Relaxed structures: amorphous As46S44.8Se9.2

A learned potential made each cell by melting and quenching, and set its density. DFT then relaxed only the atoms.

A cell of the glass (As36S35Se7), relaxed in r2SCAN-D3:
78
Lattice="12.9558 0 0 0 12.9558 0 0 0 12.9558" pbc="T T T"
As 7.09 0.137 0.021
S 12.01 11.258 0.435
As 0.162 0.256 0.566
S 8.036 4.609 0.621
S 3.351 11.366 0.561
Se 11.311 1.843 0.803
S 1.806 4.717 0.817
As 2.138 7.026 0.81
S 7.002 9.457 0.794
As 6.49 3.05 1.293
As 6.79 6.362 1.277
S 8.025 1.427 1.669
As 12.747 4.876 1.699
As 3.467 9.46 1.854
As 10.344 11.583 1.903
As 0.052 7.476 2.114
S 10.118 9.366 2.407
S 3.64 1.975 2.892
As 7.927 9.438 2.924
Se 1.461 9.509 2.93
Se 0.506 0.445 2.971
As 5.199 0.334 3.249
Se 7.828 7.114 3.403
S 10.104 2.91 3.822
As 11.65 12.223 3.928
S 5.05 4.884 4.095
As 9.767 0.837 4.632
S 4.193 11.725 4.563
S 6.246 1.658 4.747
As 4.317 2.901 4.864
S 4.47 8.139 4.897
As 11.404 3.396 5.621
S 12.665 7.227 5.602
As 2.758 9.245 5.836
S 2.394 5.588 6.033
As 4.591 6.138 6.001
S 1.797 0.139 6.249
As 11.374 9.011 6.162
S 10.805 1.441 6.578
S 7.3 11.224 6.628
As 4.023 12.606 6.625
S 8.115 4.027 6.712
S 9.955 4.889 6.697
As 1.479 7.405 7.05
As 6.091 9.638 7.734
Se 12.829 10.14 7.666
As 3.749 10.415 7.817
As 9.857 7.871 7.894
As 0.727 0.716 8.127
S 0.595 3.005 8.077
Se 6.609 1.258 8.455
As 8.104 12.313 8.481
As 8.198 3.006 8.752
S 4.618 3.896 8.818
S 3.783 7.342 9.067
Se 11.648 6.925 9.197
S 9.823 9.612 9.352
S 7.112 6.307 9.595
As 2.612 0.73 9.796
As 12.01 9.234 9.811
As 3.157 5.274 9.875
As 6.827 10.66 9.953
As 6.466 4.213 10.124
S 11.521 1.223 10.226
As 12.831 3.11 10.212
As 5.442 7.438 10.645
S 1.725 11.765 10.607
S 5.153 12.074 10.575
S 1.81 2.338 11.165
As 3.559 10.628 11.398
S 8.922 12.903 11.606
As 9.998 1.955 11.74
S 4.371 5.748 11.783
S 1.175 7.7 11.817
S 5.814 1.915 12.378
As 12.03 7.736 12.772
S 11.443 5.535 12.891
S 7.86 7.825 12.885

A cell of the glass (As36S35Se7), relaxed in r2SCAN-D3:
78
Lattice="12.9558 0 0 0 12.9558 0 0 0 12.9558" pbc="T T T"
S 0.309 8.96 0.057
S 3.593 7.441 0.527
As 12.282 7.041 0.75
S 6.337 12.03 0.727
As 12.011 12.917 0.812
S 2.936 11.176 1.185
S 10.311 11.538 1.436
As 12.354 3.357 1.525
As 5.048 10.429 1.515
As 8.39 8.888 1.621
Se 10.391 4.681 2.03
S 3.606 4.061 2.414
S 7.502 6.999 2.415
S 11.864 1.433 2.541
As 10.712 8.613 2.58
As 1.907 9.728 2.637
S 7.851 1.801 2.694
S 0.38 6.646 2.786
As 4.372 2.075 3.274
S 0.341 11.274 3.427
As 11.065 10.864 3.482
As 7.518 3.658 3.927
As 1.949 4.141 3.942
As 11.661 5.578 3.899
As 6.015 7.925 3.938
As 8.063 0.19 4.19
S 10.386 7.387 4.416
S 3.32 9.901 4.478
Se 2.337 1.813 4.594
S 7.177 9.741 4.681
As 5.632 2.841 5.263
As 9.88 1.349 5.436
S 9.107 3.497 5.515
Se 6.129 0.515 5.586
S 3.055 5.281 5.626
As 2.256 11.395 5.797
Se 6.569 6.668 5.931
As 1.811 7.155 6.054
As 8.028 8.557 6.464
As 0.237 2.807 6.835
Se 12.9 0.426 6.887
S 0.755 10.054 6.958
S 0.099 6.088 7.234
S 9.307 0.305 7.361
As 11.553 7.78 7.508
Se 3.812 11.286 7.636
S 3.222 7.657 7.745
S 6.956 9.811 8.038
S 1.955 2.647 8.441
Se 11.336 3.105 8.368
As 7.04 2.692 8.518
As 3.985 4.023 8.515
As 11.173 0.668 8.581
S 9.928 6.649 8.58
As 2.335 9.625 8.555
S 6.622 4.957 8.706
S 4.9 1.996 8.825
As 6.918 8.444 9.818
As 11.258 7.833 9.989
S 10.315 9.885 9.963
As 1.132 4.024 10.149
S 7.296 0.063 10.579
S 3.244 4.685 10.597
As 7.893 5.243 10.608
As 8.21 2.602 10.695
S 4.991 9.411 10.719
As 8.501 9.774 11.32
S 0.847 2.292 11.612
As 5.41 12.774 11.657
As 1.975 7.741 11.93
As 11.684 2.936 12.096
S 6.374 5.101 12.245
S 10.603 1.009 12.322
S 4.815 1.906 12.336
S 0.977 5.82 12.518
S 9.053 7.961 12.611
As 6.791 2.92 12.725
As 5.402 8.605 12.788

A cell of the glass (As36S35Se7), relaxed in r2SCAN-D3:
78
Lattice="12.9558 0 0 0 12.9558 0 0 0 12.9558" pbc="T T T"
S 1.341 12.237 0.348
S 11.611 3.902 0.518
S 5.293 10.353 0.471
As 2.103 3.914 0.745
As 0.264 6.908 0.797
As 4.374 8.358 0.991
S 7.492 2.753 1.233
S 4.314 3.735 1.213
S 10.983 8.318 2.263
S 5.221 0.287 2.525
As 7.563 8.279 2.498
As 7.398 0.998 2.649
As 1.706 7.436 2.897
S 5.392 7.807 2.947
Se 10.528 1.96 2.981
S 2.018 0.955 3.152
S 1.235 9.583 3.247
S 7.851 10.435 3.214
As 4.072 3.808 3.459
As 10.41 6.498 3.469
As 11.966 9.973 3.497
As 4.06 1.353 4.114
S 6.156 4.287 4.104
Se 8.298 7.112 4.476
As 11.817 0.682 4.593
As 0.782 2.263 4.589
As 9.451 3.307 4.694
As 7.131 2.327 4.771
Se 0.802 6.224 4.783
S 11.48 9.198 5.542
As 7.883 10.245 5.46
As 11.622 6.949 5.574
S 8.503 12.487 5.592
S 5.626 10.226 5.776
As 10.587 1.883 6.435
S 1.817 1.413 6.45
S 3.563 5 6.645
S 12.037 3.574 6.86
S 5.561 0.241 7.538
S 6.961 4.283 7.498
As 1.625 9.011 7.461
As 0.01 11.918 7.593
As 7.817 0.119 7.692
As 5.466 10.941 7.911
As 4.818 3.648 7.989
As 0.717 2.549 8.098
S 2.122 11.158 8.08
S 3.466 8.07 8.422
As 2.684 5.932 8.524
S 9.597 5.757 8.648
S 7.66 10.979 8.592
As 9.307 8.004 8.835
Se 6.914 7.75 8.884
S 12.7 0.71 9.029
S 11.782 10.522 9.01
As 7.456 5.402 9.405
As 0.038 8.657 9.377
S 4.369 5.046 9.768
Se 11.124 3.207 10.296
S 7.861 2.472 10.837
S 3.327 12.595 10.765
As 8.89 0.43 11.071
As 1.278 11.677 11.099
As 1.693 9.175 11.223
As 9.836 8.209 11.34
As 6.124 9.424 11.498
As 11.307 5.219 11.664
S 2.21 2.614 11.838
S 8.379 9.657 12.146
As 11.968 1.99 12.221
Se 9.094 6.069 12.221
S 5.585 7.369 12.275
S 7.153 12.648 12.337
As 6.365 1.838 12.423
Se 2.129 6.021 12.471
S 10.255 0.614 12.85
As 3.072 0.677 12.788
S 0.192 9.01 12.881

A cell of the glass (As36S35Se8), relaxed in r2SCAN-D3:
79
Lattice="13.0201 0 0 0 13.0201 0 0 0 13.0201" pbc="T T T"
As 11.72 3.033 0.132
S 1.89 12.32 0.391
S 9.624 2.331 0.684
S 6.42 8.717 0.822
As 9.701 11.848 0.893
S 10.117 9.643 1.135
S 4.331 4.561 1.259
As 6.42 5.329 1.597
As 2.186 0.973 1.859
S 4.413 0.958 2.174
As 9.317 3.62 2.479
S 10.953 6.784 2.641
Se 7.013 3.218 2.725
Se 8.016 11.966 2.651
S 4.063 10.463 2.938
As 8.387 9.723 3.444
As 12.757 7.766 3.632
S 12.81 4.067 3.75
S 12.088 9.897 3.793
As 4.912 12.442 3.781
As 12.035 1.955 3.92
As 2.133 10.833 4.048
S 9.808 2.247 4.198
As 10.995 5.341 4.405
As 5.432 8.108 4.615
As 10.26 9.946 5.143
S 6.685 6.254 5.196
S 10.333 12.191 5.223
Se 6.826 9.945 5.296
Se 3.145 12.541 5.397
S 12.144 6.894 5.637
As 2.092 8.91 5.809
S 5.524 1.484 5.886
As 12.451 12.428 6.04
S 12.416 1.652 6.155
As 7.231 0.115 6.404
S 3.551 3.928 6.506
S 4.198 8.469 6.494
As 8.262 7.056 6.584
As 7.485 3.504 6.846
S 8.674 1.644 7.308
Se 9.302 5.017 7.347
As 1.568 4.064 7.639
S 1.894 10.226 7.634
As 4.363 2.239 7.815
As 12.729 9.922 8.196
S 6.861 7.412 8.349
S 12.185 12.141 8.257
S 1.477 6.211 8.421
Se 6.374 11.923 8.353
As 8.523 10.87 8.458
As 6.097 3.602 8.967
S 10.224 7.931 9.155
S 2.47 3.306 9.616
As 10.845 2.244 9.715
S 11.811 4.267 9.735
As 8.099 8.698 9.658
As 7.266 1.724 10.102
S 12.972 9.886 10.434
S 9.493 11.625 10.389
S 8.961 3.155 10.549
As 2.051 5.42 10.471
S 5.167 9.694 10.636
S 4.109 6.424 10.675
As 3.238 8.51 10.758
S 4.51 0.457 11.059
As 11.149 8.678 11.098
As 2.311 0.61 11.572
S 11.929 1.465 11.596
As 10.916 5.061 11.657
Se 12.558 6.83 11.889
As 7.999 11.39 12.083
As 4.963 3.814 12.2
As 6.064 1.563 12.346
S 6.965 4.937 12.478
As 8.377 8.965 12.721
As 4.953 10.241 12.867
Se 2.269 2.568 12.984
S 3.119 8.925 13.005

A cell of the glass (As36S35Se7), relaxed in r2SCAN-D3:
78
Lattice="12.9558 0 0 0 12.9558 0 0 0 12.9558" pbc="T T T"
As 8.147 11.065 0.251
S 12.906 3.023 0.435
Se 6.288 6.086 0.695
S 3.132 12.546 1.027
S 9.235 3.013 1.338
S 1.279 9.207 1.391
As 1.011 0.007 1.571
S 3.071 3.171 1.715
As 2.541 7.379 1.911
As 12.308 5.915 2.013
S 11.341 8.012 1.959
As 1.011 2.464 2.349
Se 9.248 10.496 2.269
As 9.069 1.08 2.438
As 9.12 8.031 2.391
S 6.062 2.657 2.611
As 9.294 4.731 2.834
S 1.167 6.301 3.352
S 6.072 8.567 3.441
As 4.045 2.179 3.508
S 10.997 1.26 3.61
S 11.367 4.787 3.712
As 5.937 10.747 3.995
S 12.088 10.916 3.96
S 2.504 9.981 4.127
As 7.49 1.925 4.188
S 9.263 7.788 4.63
S 8.481 3.836 4.742
As 7.053 7.376 5.103
As 10.806 12.457 5.059
As 3.799 4.068 5.162
As 12.509 8.104 5.449
As 0.681 10.315 5.496
As 4.027 10.67 5.62
S 7.306 10.868 5.75
As 1.848 2.967 6.297
S 12.374 0.295 6.461
S 5.434 3.391 6.505
Se 2.844 0.819 6.603
S 4.584 8.711 6.623
S 1.034 7.015 6.807
As 5.233 1.16 6.875
As 6.841 9.015 6.937
S 11.694 3.884 7.083
Se 11.278 9.001 7.358
S 8.823 6.131 7.957
S 9.563 12.258 8.106
S 2.061 3.771 8.368
As 11.505 0.404 8.558
As 10.459 2.72 8.625
As 0.141 8.049 8.638
As 12.932 4.727 8.743
Se 1.395 10.122 8.761
S 5.705 1.609 9.042
As 7.185 5.425 9.029
S 3.151 7.106 9.418
As 3.525 9.359 9.567
As 8.578 12.247 10.13
As 5.283 12.587 10.071
S 11.83 3.397 10.285
S 6.367 7.49 10.32
S 3.024 12.781 10.329
Se 4.498 4.321 10.891
S 8.176 4.546 10.94
S 9.633 0.982 11.162
As 9.579 10.254 11.289
As 4.295 6.666 11.366
S 11.592 11.082 11.742
S 3.274 9.55 11.841
S 5.674 0.531 12.124
As 3.41 1.022 12.247
As 7.58 7.584 12.243
As 1.256 8.641 12.156
As 0.333 1.058 12.335
As 6.46 4.022 12.303
As 11.036 0.035 12.758
Se 1.814 6.308 12.768
S 6.544 9.528 12.873

A cell of the glass (As36S35Se7), relaxed in r2SCAN-D3:
78
Lattice="12.9558 0 0 0 12.9558 0 0 0 12.9558" pbc="T T T"
As 6.61 8.349 0.048
As 1.863 3.178 0.071
As 7.405 3.113 0.304
S 6.152 6.211 0.602
As 9.104 8.193 0.62
As 11.532 11.335 0.639
As 3.911 6.166 0.886
S 0.492 6.494 1.043
S 3.548 0.139 1.149
S 9.515 6.047 1.198
As 3.972 3.646 1.253
As 0.32 9.884 1.617
S 7.335 1.421 1.824
S 9.587 11.394 1.81
Se 0.365 2.999 1.885
Se 0.252 12.261 2.025
As 3.547 9.476 2.112
S 6.352 11.353 2.156
As 6.008 9.121 2.343
As 0.125 5.206 2.823
As 4.226 11.833 2.843
As 8.788 7.33 2.88
S 10.646 1.73 3.429
As 8.471 2.417 3.517
Se 10.762 8.485 3.751
As 9.461 10.558 3.901
S 2.133 5.157 3.981
As 2.245 7.282 4.824
S 4.513 7.292 4.825
Se 5.299 3.887 4.88
Se 8.043 0.655 5.132
S 11.092 11.507 5.138
S 2.761 1.47 5.431
As 10.473 0.693 5.46
As 4.984 1.545 5.5
S 6.42 9.947 5.945
S 2.934 10.203 5.854
As 7.296 4.438 6.045
S 12.161 6.736 6.1
As 9.893 6.826 6.174
S 12.936 2.815 6.398
As 4.582 8.77 6.565
As 2.175 3.317 6.674
S 2.07 7.191 7.184
As 1.288 9.381 7.216
S 9.675 8.772 7.293
S 6.731 6.096 7.522
S 0.288 12.63 7.698
S 5.185 1.859 7.752
As 7.241 2.698 7.902
S 10.062 5.223 7.889
As 6.145 11.182 7.895
As 12.28 5.676 8.108
S 8.189 12.091 8.206
As 0.013 1.805 8.493
S 2.13 2.526 8.803
As 6.266 4.663 9.242
S 2.155 10.07 9.191
As 9.697 7.928 9.39
S 6.538 9.688 9.604
Se 12.059 7.481 9.732
As 0.315 11.399 9.651
As 9.308 3.368 10.219
As 8.161 11.149 10.312
S 10.803 0.288 10.395
S 10.04 9.916 10.454
S 3.338 0.015 10.68
S 7.948 5.054 10.759
S 1.322 0.037 11.013
S 8.195 1.689 11.615
S 3.19 6.157 11.683
S 10.89 3.633 11.789
As 1.15 5.369 12.084
As 10.506 1.326 12.221
Se 5.223 2.917 12.285
As 4.48 11.995 12.372
S 1.233 9.721 12.494
As 3.493 9.667 12.653
